Relaxed structures from a DFT study of the aqueous cleavage of the Si-N bond of Si(NH2)2F-NHSiH3 (a cluster model of silicon nitride) by HF; 6 further explicit waters

They can include metastable forms and fragments. Learned potentials proposed many of the starting structures.

The reactants' complex (2 F, 21 H, 3 N, 6 O and 2 Si atoms, singlet), relaxed in B3LYP-D4 in a continuum of water:
34
pbc="F F F"
N 2.383 0.057 0.62
Si 1.458 0.36 -0.76
N 0.214 -0.937 -0.792
F 2.199 0.102 -2.171
N 0.8 1.904 -0.806
Si 0.417 2.966 -2.132
F -1.249 -1.272 1.462
O -2.583 0.803 0.438
O 0.35 0.343 2.799
O 1.258 -3.566 -0.734
O -2.004 0.209 -2.183
O -0.091 -3.612 1.649
O -0.73 2.568 1.651
H 2.682 -0.897 0.831
H 3.11 0.722 0.884
H -0.515 -0.731 -1.508
H 0.609 -1.892 -0.966
H 0.429 2.238 0.096
H 0.57 2.221 -3.402
H 1.319 4.147 -2.156
H -0.975 3.455 -1.987
H -0.321 -1.024 0.115
H -2.176 0.002 0.85
H -2.046 1.541 0.799
H 1.133 0.281 2.212
H -0.284 -0.299 2.387
H 0.883 -4.211 -1.353
H 0.766 -3.705 0.116
H -2.284 0.486 -1.273
H -2.728 -0.345 -2.511
H -0.771 -4.295 1.748
H -0.587 -2.75 1.615
H -0.338 1.834 2.192
H -0.897 3.297 2.268

The products' complex (2 F, 21 H, 3 N, 6 O and 2 Si atoms, singlet), relaxed in B3LYP-D4 in a continuum of water:
34
pbc="F F F"
N 1.556 -1.633 -1.515
Si -0.158 -1.405 -0.548
N 0.757 -0.118 0.574
F 0.412 -2.644 0.467
N 2.752 1.612 -0.861
Si 1.948 3.06 -1.391
F -0.815 -2.531 -1.641
O -0.577 -0.056 -1.564
O -1.852 2.127 -0.438
O -1.464 -0.672 3.054
O -1.607 -1.319 0.437
O -2.885 -3.679 0.95
O -1.223 1.957 2.306
H 1.691 -0.918 -2.235
H 2.386 -1.614 -0.914
H 1.239 -0.57 1.355
H 0.092 0.542 0.99
H 3.454 1.724 -0.127
H 0.982 2.678 -2.447
H 2.851 4.108 -1.943
H 1.239 3.639 -0.224
H 1.46 0.461 0.07
H -1.394 1.361 -0.855
H -1.05 -0.319 -2.365
H -0.382 2.293 2.65
H -1.607 2.076 0.51
H -2.3 -0.914 3.48
H 1.568 -2.539 -1.991
H 3.15 1.024 -1.596
H -2.249 -0.684 0.088
H -2.408 -2.84 0.731
H -2.702 -4.265 0.201
H -1.548 -0.986 2.114
H -1.315 1.045 2.678

An intermediate (2 F, 21 H, 3 N, 6 O and 2 Si atoms, singlet), relaxed in B3LYP-D4 in a continuum of water:
34
pbc="F F F"
N 0.405 0.349 -1.068
Si 1.313 -1.237 -0.671
N 2.633 -1.024 0.432
F 2.321 -0.942 -2.018
N 0.659 -2.671 -1.363
Si -0.587 -3.69 -0.735
F 0.204 -1.392 0.672
O 2.905 1.733 0.948
O 0.494 2.673 1.719
O -1.175 0.502 2.123
O -3.048 1.256 0.33
O -2.288 -0.218 -1.834
O -1.302 3.408 -0.32
H 0.873 0.905 -1.789
H 0.289 0.952 -0.246
H 2.528 -1.397 1.374
H 3.569 -1.214 0.08
H 1.059 -2.955 -2.256
H -1.899 -2.997 -0.614
H -0.758 -4.812 -1.695
H -0.267 -4.267 0.595
H -0.563 1.273 2.052
H 2.812 0.759 0.754
H 3.19 2.128 0.11
H -2.001 2.741 -0.163
H 1.398 2.361 1.444
H -2.438 0.945 1.054
H -0.563 0.143 -1.408
H -3.934 1.3 0.72
H 0.637 3.296 2.447
H -2.681 0.264 -1.065
H -2.452 -1.155 -1.646
H -0.701 -0.224 1.669
H -0.634 3.209 0.372

An intermediate (2 F, 21 H, 3 N, 6 O and 2 Si atoms, singlet), relaxed in B3LYP-D4 in a continuum of water:
34
pbc="F F F"
N 2.953 0.761 -0.324
Si 1.602 0.256 1.004
N 0.408 -0.184 2.481
F 1.826 1.821 1.686
N 0.255 0.876 -0.034
Si -0.356 2.489 0.064
F 2.901 -0.298 1.993
O -2.247 -1.166 1.527
O -3.444 0.24 -0.59
O -1.782 -1.081 -2.336
O 1.448 -1.344 0.32
O -0.769 -2.664 -0.299
O 0.611 0.34 -2.772
H 2.889 0.178 -1.163
H 2.855 1.733 -0.63
H -0.534 -0.473 2.164
H 0.278 0.618 3.104
H 0.584 0.612 -1.813
H -1.471 2.627 -0.911
H -0.897 2.891 1.394
H 0.691 3.472 -0.314
H 0.778 -0.943 3.059
H -0.488 0.188 -0.166
H -1.798 -1.83 0.959
H 0.56 1.169 -3.271
H -2.872 -0.189 -1.277
H -1.43 -1.73 -1.683
H 3.903 0.659 0.041
H 2.08 -1.969 0.699
H 0.094 -2.21 -0.074
H -2.72 -0.602 0.874
H -0.575 -3.611 -0.354
H -0.994 -0.551 -2.591
H -4.338 -0.088 -0.77

An intermediate (2 F, 21 H, 3 N, 6 O and 2 Si atoms, singlet), relaxed in B3LYP-D4 in a continuum of water:
34
pbc="F F F"
N 0.098 0.984 0.655
Si 0.857 0.185 -0.799
N 1.569 -0.98 -2.247
F -0.612 0.201 -1.723
N 1.482 1.633 -1.635
Si 0.648 2.666 -2.707
F 2.314 -0.149 0.005
O -1.925 -0.953 3.372
O 1.421 -2.449 2.072
O 0.611 -0.069 2.994
O 0.206 -1.508 -0.121
O -2.279 -1.606 0.719
O -3.156 0.534 -0.829
H -0.922 0.917 0.658
H 0.465 0.402 2.059
H 2.545 -0.746 -2.443
H 1.53 -1.98 -2.034
H 2.45 1.878 -1.439
H -0.609 3.228 -2.134
H 1.533 3.813 -3.053
H 0.248 2.024 -3.995
H 1.051 -0.839 -3.119
H -2.488 -0.229 3.683
H -2.721 -0.861 0.252
H 1.072 0.561 3.566
H 1.256 -1.593 2.549
H -1.008 -0.574 3.338
H 0.303 1.983 0.652
H 2.385 -2.525 2.003
H -0.761 -1.536 0.176
H -2.225 -1.34 1.669
H 0.734 -1.881 0.642
H -2.278 0.499 -1.264
H -3.793 0.311 -1.525

An intermediate (2 F, 21 H, 3 N, 6 O and 2 Si atoms, singlet), relaxed in B3LYP-D4 in a continuum of water:
34
pbc="F F F"
N 0.121 1.06 0.676
Si 0.879 0.155 -0.845
N 1.576 -0.989 -2.263
F -0.628 0.194 -1.659
N 1.407 1.636 -1.664
Si 0.525 2.612 -2.76
F 2.322 -0.068 -0.008
O -1.918 -0.717 3.26
O 1.432 -2.309 2.043
O 0.593 -0.197 3.128
O 0.263 -1.431 -0.082
O -2.205 -1.558 0.703
O -3.195 0.59 -0.777
H -0.901 1.112 0.63
H 0.357 0.629 1.608
H 2.524 -0.705 -2.522
H 1.613 -1.982 -2.013
H 2.344 1.961 -1.435
H -0.74 3.157 -2.191
H 1.376 3.77 -3.146
H 0.138 1.905 -4.014
H 1.007 -0.918 -3.112
H -2.055 -1.426 3.906
H -2.689 -0.839 0.237
H 1.023 0.179 3.908
H 1.173 -1.449 2.579
H -0.911 -0.51 3.285
H 0.452 2.027 0.701
H 2.398 -2.308 1.984
H -0.721 -1.483 0.182
H -2.152 -1.267 1.654
H 0.794 -1.804 0.709
H -2.339 0.565 -1.248
H -3.863 0.409 -1.455

An intermediate (2 F, 21 H, 3 N, 6 O and 2 Si atoms, singlet), relaxed in B3LYP-D4 in a continuum of water:
34
pbc="F F F"
N -1.985 -0.137 -0.798
Si -0.815 1.177 0.023
N -1.62 2.554 -1.101
F -2.083 1.499 1.128
N -0.174 -0.193 1.21
Si -1.048 -0.521 2.74
F 0.142 2.341 0.773
O -0.277 -2.336 -0.524
O 0.31 -1.325 -2.831
O 2.571 0.42 2.272
O 0.407 0.889 -1.147
O 2.926 0.421 -0.426
O 2.396 -2.394 -0.145
H -2.186 0.044 -1.786
H -2.89 -0.202 -0.323
H -1.222 3.47 -0.873
H -1.444 2.405 -2.099
H 0.804 0.034 1.462
H -0.318 -1.62 3.415
H -2.418 -0.966 2.42
H -1.028 0.682 3.594
H -2.634 2.64 -0.979
H -0.653 -3.213 -0.365
H 0.053 -1.852 -2
H 1.405 -2.398 -0.28
H 2.655 -1.461 -0.272
H 2.532 1.324 2.616
H -1.529 -1.083 -0.757
H -0.122 -1.094 0.658
H 0.294 0.165 -1.804
H 2.01 0.681 -0.73
H 3.552 0.913 -0.977
H 2.842 0.518 1.328
H -0.455 -1.384 -3.421

An intermediate (2 F, 21 H, 3 N, 6 O and 2 Si atoms, singlet), relaxed in B3LYP-D4 in a continuum of water:
34
pbc="F F F"
N -1.057 -1.184 -0.054
Si -0.078 0.15 0.682
N 1.34 -1.05 1.265
F -0.862 -0.147 2.188
N -1.464 1.544 0.302
Si -2.614 1.967 1.618
F 0.778 1.424 1.487
O 0.987 4.073 0.674
O 1.059 -1.338 -2.798
O -0.245 -3.762 0.118
O 0.767 0.55 -0.77
O 0.872 2.97 -1.9
O 2.112 -3.096 -0.992
H -1.21 -1.088 -1.059
H -1.98 -1.276 0.373
H 1.753 -1.588 0.494
H 1.005 -1.73 1.953
H -1.982 1.24 -0.53
H -3.455 3.082 1.117
H -1.851 2.418 2.795
H -3.466 0.795 1.889
H 2.103 -0.531 1.709
H 0.957 3.201 1.113
H 0.939 3.829 -0.278
H 1.455 -2.042 -2.226
H 0.237 -1.724 -3.136
H -0.172 -3.983 1.058
H -0.546 -2.786 0.094
H 0.815 2.052 -1.509
H 0.775 -0.126 -1.482
H -0.967 2.39 -0.004
H 0.027 3.102 -2.355
H 1.297 -3.492 -0.58
H 2.67 -3.842 -1.258
